Relaxed surfaces of SbGaAlLiO6 (Pna21)

Miller indices refer to the conventional cell with roughly a = 5.0 Å, b = 8.7 Å, c = 9.3 Å. A slab's termination, or an adsorbate's site, needn't be the most stable one. Unless it was free, the lattice is the bulk crystal's, which may come from another functional.

A (010) slab (8 Al, 8 Ga, 8 Li, 48 O and 8 Sb atoms), relaxed in r2SCAN:
80
Lattice="5.1089 0 0 0 9.2325 0 0 0 30.3704" pbc="T T F"
O 4.561 8.293 7.033
Li 4.129 2.959 7.109
O 2.092 6.031 7.205
O 2.801 1.382 7.262
O 0.868 3.429 7.495
Ga 0.893 7.363 7.574
Sb 3.623 0.052 8.382
Al 1.64 2.091 8.428
Sb 1.613 4.812 8.613
O 1.893 8.446 8.639
O 3.192 3.66 8.678
O 0.03 6 8.755
O 0 1.352 8.856
O 2.677 1.405 9.917
Ga 4.181 2.687 10.015
O 4.259 8.282 9.972
O 0.852 3.509 10.091
Al 4.129 6.549 10.061
Li 0.927 0.009 10.151
O 2.461 5.948 10.176
Li 3.387 0.054 11.48
O 5.008 5.972 11.511
O 3.373 3.537 11.553
O 0.229 1.341 11.658
Ga 1.601 2.717 11.716
Al 1.603 6.49 11.653
O 1.646 8.236 11.698
Sb 4.218 4.718 12.933
O 2.394 1.349 13.015
O 0.814 3.855 12.967
O 2.632 5.962 12.989
O 4.215 8.455 13.048
Sb 0.808 0.094 13.101
O 3.395 3.624 14.333
Ga 3.422 7.324 14.313
Al 3.421 1.883 14.351
O 4.769 5.948 14.405
O 0.007 1.342 14.545
Li 1.653 4.672 14.49
O 1.67 8.16 14.479
O 2.562 1.342 15.825
Li 4.208 4.672 15.88
O 4.224 8.16 15.891
Al 0.867 1.883 16.019
O 0.841 3.624 16.037
O 2.214 5.948 15.965
Ga 0.867 7.324 16.058
Sb 3.363 0.094 17.27
O 1.661 8.455 17.322
O 4.948 1.349 17.356
O 3.369 3.855 17.404
Sb 1.663 4.718 17.438
O 0.078 5.962 17.381
O 2.783 1.341 18.712
Ga 4.155 2.717 18.655
Al 4.157 6.49 18.718
O 4.201 8.236 18.673
O 0.819 3.537 18.818
Li 0.832 0.054 18.89
O 2.453 5.972 18.859
Li 3.482 0.009 20.22
O 5.016 5.948 20.195
O 3.406 3.509 20.279
Al 1.575 6.549 20.31
Ga 1.627 2.687 20.356
O 1.705 8.282 20.398
O 0.123 1.405 20.453
O 2.554 1.352 21.515
O 2.584 6 21.615
O 0.638 3.66 21.693
O 4.447 8.446 21.732
Sb 4.168 4.812 21.757
Al 4.195 2.091 21.943
Sb 1.068 0.052 21.988
Ga 3.448 7.363 22.797
O 3.422 3.429 22.876
O 0.247 1.382 23.108
O 4.647 6.031 23.165
Li 1.575 2.959 23.261
O 2.007 8.293 23.338

A (110) slab (12 Al, 12 Ga, 12 Li, 72 O and 12 Sb atoms), relaxed in r2SCAN:
120
Lattice="9.2325 0 0 0 10.0826 0 0 0 29.0018" pbc="T T F"
O 9.203 7.65 6.897
Li 8.524 5.884 7.112
O 8.078 4.013 7.566
O 1.634 3.777 8.092
O 4.967 3.833 8.281
Al 3.299 4.444 8.598
O 3.19 6.159 8.645
Sb 0.166 8.382 8.551
O 1.336 9.861 8.61
O 8.191 1.352 8.664
Sb 9.228 2.965 8.729
Ga 6.575 4.612 8.72
O 7.573 6.304 8.818
O 7.886 8.846 9.74
O 0.969 7.282 9.926
Al 7.444 0.503 10
Li 4.709 2.258 9.961
Al 2.782 7.146 9.956
O 5.711 0.477 10.104
O 7.949 3.823 10.078
O 1.112 2.169 10.2
Li 9.065 5.646 10.156
O 3.334 8.825 10.24
Ga 1.932 0.372 10.263
O 3.297 3.892 10.325
O 5.634 5.614 10.25
Ga 6.788 7.118 10.263
O 3.363 1.147 11.198
O 7.916 1.415 11.533
O 5.636 3.176 11.539
Sb 4.608 9.706 11.478
O 0.783 9.763 11.537
Al 7.369 3.115 11.584
Ga 1.958 3.219 11.563
O 0.805 4.725 11.564
Sb 4.51 4.804 11.617
O 3.248 6.418 11.557
Li 0.05 8.051 11.623
O 5.805 8.102 11.552
O 7.927 6.552 11.8
O 3.304 3.792 12.859
O 5.404 0.497 13.005
Sb 9.147 0.628 12.961
O 1.105 2.242 13.037
Li 4.621 2.24 13.023
Al 2.741 7.212 13.046
O 3.314 8.891 13.012
O 7.92 3.873 13.115
Sb 9.168 5.497 13.077
O 5.418 5.654 13.084
O 0.99 7.146 13.068
Ga 6.533 7.147 13.111
O 7.924 9.154 13.241
O 7.907 1.384 14.362
O 7.886 6.362 14.365
O 1.026 9.931 14.384
Al 2.773 9.895 14.369
Ga 6.556 9.95 14.356
Li 4.585 4.737 14.537
O 1.094 4.76 14.501
O 5.711 8.184 14.501
Li 9.201 8.206 14.465
O 3.291 1.477 14.64
Ga 1.94 2.994 14.646
O 5.642 3.013 14.618
Al 7.389 3.049 14.633
O 3.27 6.582 14.637
O 3.308 3.79 15.761
Ga 1.917 5.797 15.89
O 5.606 5.797 15.934
O 0.802 7.289 15.918
Sb 4.552 7.447 15.925
O 3.304 9.071 15.887
Li 0.005 0.621 15.979
O 5.721 0.619 15.965
Sb 4.531 2.233 16.041
O 0.788 2.364 15.996
O 7.93 4.053 15.99
Al 7.357 5.731 15.956
O 7.92 9.151 16.143
O 3.31 6.391 17.201
O 1.189 4.842 17.45
Li 4.666 4.892 17.379
O 7.864 6.525 17.445
Sb 9.126 8.14 17.385
O 5.422 8.219 17.438
Ga 6.574 9.725 17.439
Al 2.753 9.829 17.418
O 3.3 1.446 17.469
O 5.399 3.181 17.465
Sb 9.224 3.238 17.524
O 1.02 9.768 17.462
O 7.979 1.715 17.804
Ga 6.549 2.49 18.738
Ga 2.172 5.826 18.739
O 7.913 9.052 18.677
O 5.728 0.692 18.802
O 7.95 4.119 18.762
O 1.018 7.329 18.752
Li 4.449 7.297 18.845
O 1.094 2.384 18.898
O 3.333 9.121 18.924
Li 0.093 0.603 19.04
Al 2.828 2.358 19.002
Al 7.399 5.798 19.046
O 5.585 5.661 19.076
O 3.27 4.098 19.262
O 2.957 6.64 20.184
O 3.575 1.509 20.338
Ga 1.959 8.331 20.282
Sb 4.612 9.978 20.273
O 5.952 3.083 20.392
O 7.806 6.785 20.357
Al 7.915 8.5 20.404
Sb 4.782 4.562 20.451
O 0.351 9.111 20.72
O 6.25 9.166 20.91
O 3.461 8.931 21.436
Li 3.908 7.059 21.89
O 4.587 5.294 22.105

A (010) slab (12 Al, 12 Ga, 12 Li, 72 O and 12 Sb atoms), relaxed in r2SCAN with the first 54 atoms held:
120
Lattice="5.1089 0 0 0 9.2325 0 0 0 39.0628" pbc="T T F"
O 3.433 3.6 14.332
Ga 3.47 7.289 14.318
Al 3.459 1.861 14.358
O 4.82 5.915 14.393
O 0.046 1.318 14.538
Li 1.688 4.642 14.49
O 1.715 8.126 14.477
O 2.601 1.318 15.832
Li 4.242 4.642 15.881
O 4.27 8.126 15.893
Al 0.905 1.861 16.012
O 0.879 3.6 16.038
O 2.265 5.915 15.978
Ga 0.916 7.289 16.053
Sb 3.406 0.067 17.268
O 4.987 1.318 17.341
O 1.707 8.425 17.312
O 3.402 3.809 17.405
Sb 1.703 4.683 17.449
O 0.122 5.934 17.375
O 2.843 1.299 18.739
Ga 4.193 2.673 18.664
Al 4.204 6.477 18.705
O 4.23 8.216 18.678
Li 0.867 0.026 18.836
O 0.839 3.51 18.823
O 2.508 5.935 18.884
Li 3.421 0.026 20.227
O 3.394 3.51 20.24
O 5.063 5.935 20.179
O 0.289 1.299 20.324
Ga 1.639 2.673 20.399
Al 1.65 6.477 20.358
O 1.676 8.216 20.385
Sb 4.257 4.683 21.614
O 2.433 1.318 21.722
O 0.847 3.809 21.658
O 2.676 5.934 21.687
Sb 0.852 0.067 21.795
O 4.262 8.425 21.751
O 3.433 3.6 23.024
Ga 3.47 7.289 23.01
Al 3.459 1.861 23.051
O 4.82 5.915 23.085
O 0.046 1.318 23.23
Li 1.688 4.642 23.182
O 1.715 8.126 23.169
O 2.601 1.318 24.525
Li 4.242 4.642 24.573
O 4.27 8.126 24.586
Al 0.905 1.861 24.704
O 0.879 3.6 24.731
O 2.265 5.915 24.67
Ga 0.916 7.289 24.745
O 4.606 8.26 7.03
Li 4.171 2.93 7.106
O 2.136 5.997 7.205
O 2.846 1.35 7.26
O 0.911 3.396 7.493
Ga 0.937 7.33 7.572
Sb 3.667 0.02 8.38
Al 1.683 2.058 8.425
Sb 1.656 4.779 8.613
O 1.937 8.414 8.636
O 3.235 3.627 8.676
O 0.073 5.967 8.753
O 0.044 1.319 8.853
O 2.721 1.372 9.915
Ga 4.225 2.653 10.012
O 4.303 8.25 9.97
O 0.894 3.476 10.09
Al 4.171 6.517 10.057
O 2.503 5.916 10.175
Li 0.972 9.21 10.15
Li 3.429 0.019 11.479
O 5.05 5.94 11.508
O 3.415 3.503 11.55
O 0.274 1.308 11.654
Ga 1.644 2.684 11.714
Al 1.645 6.459 11.653
O 1.69 8.204 11.697
Sb 4.259 4.686 12.927
O 2.435 1.319 13.021
O 0.855 3.82 12.964
O 2.675 5.93 12.989
O 4.259 8.422 13.05
Sb 0.851 0.063 13.1
Sb 3.405 0.063 25.963
O 4.99 1.319 26.042
O 1.705 8.422 26.013
O 3.409 3.82 26.099
Sb 1.705 4.686 26.136
O 0.12 5.93 26.074
Ga 4.198 2.684 27.349
O 2.829 1.308 27.408
Al 4.2 6.459 27.41
O 4.245 8.204 27.366
O 0.861 3.503 27.512
Li 0.875 0.019 27.584
O 2.496 5.94 27.555
O 5.058 5.916 28.888
Li 3.527 9.21 28.913
O 3.449 3.476 28.973
Al 1.617 6.517 29.006
O 0.167 1.372 29.147
Ga 1.67 2.653 29.051
O 1.749 8.25 29.093
O 2.599 1.319 30.209
O 2.627 5.967 30.31
O 0.681 3.627 30.386
O 4.492 8.414 30.426
Sb 4.21 4.779 30.45
Al 4.238 2.058 30.638
Sb 1.112 0.02 30.683
Ga 3.492 7.33 31.491
O 3.465 3.396 31.57
O 0.291 1.35 31.803
O 4.691 5.997 31.858
Li 1.616 2.93 31.957
O 2.051 8.26 32.032
